Relaxed structures: Fm-3m TiN(100) on R-3m KBiS2(10-14)

4 cells of TiN(100) on 1 of KBiS2(10-14), with [001] along [1-210]; the film is strained by +3.4% and −2.9% in the plane and +0.2% along its normal. The learned potential PET-MAD placed the film on the substrate, for up to three pairs of terminations. DFT then relaxed up to 6 Å on each side of the interface, with the rest of the substrate held and the rest of the film rigid, and the same atoms of each slab alone.

The interface (7 Bi, 7 K, 24 N, 14 S and 24 Ti atoms), relaxed in r2SCAN+rVV10:
76
Lattice="4.1079 0 0 0 8.7516 0 0 0 46.08" pbc="T T F"
K 0.004 5.927 7.073
S 2.053 8.368 7.176
Bi 4.105 1.424 7.368
S 2.055 3.549 7.423
S 0.002 1.493 9.975
Bi 2.055 3.572 10.096
K 2.058 7.834 10.228
S 0.002 5.46 10.318
S 2.054 3.449 13.076
K 0 1.039 13.219
Bi 0 5.415 13.219
S 2.054 7.381 13.362
S 0 5.377 16.066
K 2.054 2.967 16.209
Bi 2.054 7.343 16.209
S 0 0.557 16.352
S 2.054 7.305 19.055
Bi 0 0.519 19.198
K 0 4.895 19.198
S 2.054 2.486 19.342
S 0 0.5 21.949
Bi 2.052 2.602 21.981
S 4.107 4.371 22.158
K 2.053 6.876 22.486
K 4.103 1.349 24.974
Bi 4.103 5.726 25.583
S 2.048 3.695 25.794
S 2.049 7.772 25.81
Ti 2.048 3.515 28.257
Ti 2.048 7.933 28.266
N 2.048 1.351 28.383
N 4.102 3.525 28.431
N 4.102 7.927 28.436
Ti 4.102 1.348 28.542
N 2.048 5.726 28.453
Ti 4.102 5.725 28.457
N 4.102 1.349 30.51
Ti 2.048 1.352 30.531
N 2.048 3.536 30.469
Ti 4.102 3.621 30.526
Ti 2.048 5.721 30.522
N 4.102 5.724 30.511
Ti 4.102 7.827 30.527
N 2.048 7.914 30.471
Ti 4.102 1.349 32.612
Ti 2.048 3.468 32.612
Ti 4.102 5.725 32.61
Ti 2.048 7.982 32.611
N 2.048 1.349 32.658
N 4.102 3.539 32.655
N 2.048 5.725 32.66
N 4.102 7.91 32.656
N 4.103 1.349 34.739
N 2.049 3.537 34.739
N 4.103 5.725 34.739
N 2.049 7.913 34.739
Ti 2.048 1.349 34.768
Ti 4.102 3.537 34.768
Ti 2.048 5.725 34.768
Ti 4.102 7.913 34.768
Ti 4.1 1.348 36.849
Ti 2.046 3.536 36.849
Ti 4.1 5.724 36.849
Ti 2.046 7.912 36.849
N 2.048 1.348 36.87
N 4.102 3.536 36.87
N 2.048 5.724 36.87
N 4.102 7.912 36.87
Ti 2.048 1.346 38.849
Ti 4.102 3.534 38.849
Ti 2.048 5.722 38.849
Ti 4.102 7.91 38.849
N 4.103 1.351 39.035
N 2.049 3.539 39.035
N 4.103 5.727 39.035
N 2.049 7.915 39.035

The strained slab of Fm-3m TiN(100) alone (24 N and 24 Ti atoms), relaxed in r2SCAN+rVV10:
48
Lattice="4.1079 0 0 0 8.7516 0 0 0 24" pbc="T T F"
N 2.051 1.346 6.67
N 4.105 3.535 6.67
N 2.051 5.722 6.67
N 4.105 7.91 6.67
Ti 4.105 1.346 6.836
Ti 2.051 3.533 6.836
Ti 4.105 5.722 6.836
Ti 2.051 7.91 6.836
N 4.105 1.347 8.818
N 2.051 3.535 8.818
N 4.105 5.723 8.818
N 2.051 7.91 8.817
Ti 2.051 1.346 8.862
Ti 4.105 3.535 8.861
Ti 2.051 5.723 8.861
Ti 4.105 7.911 8.861
Ti 4.105 1.346 10.913
Ti 2.051 3.534 10.913
Ti 4.105 5.722 10.913
Ti 2.051 7.911 10.912
N 2.051 1.347 10.969
N 4.105 3.535 10.969
N 2.051 5.723 10.969
N 4.105 7.91 10.969
N 4.106 1.347 13.044
N 2.052 3.535 13.044
N 4.106 5.723 13.044
N 2.052 7.911 13.044
Ti 2.051 1.348 13.073
Ti 4.105 3.536 13.073
Ti 2.051 5.724 13.073
Ti 4.105 7.912 13.073
N 2.051 1.346 15.175
Ti 4.103 1.347 15.154
Ti 2.049 3.535 15.154
N 4.105 3.534 15.175
N 2.051 5.722 15.175
Ti 4.103 5.723 15.154
Ti 2.049 7.91 15.154
N 4.105 7.91 15.175
Ti 2.051 1.345 17.155
Ti 4.105 3.533 17.155
Ti 2.051 5.721 17.155
Ti 4.105 7.909 17.155
N 4.106 1.35 17.34
N 2.052 3.538 17.34
N 4.106 5.726 17.34
N 2.052 7.913 17.34
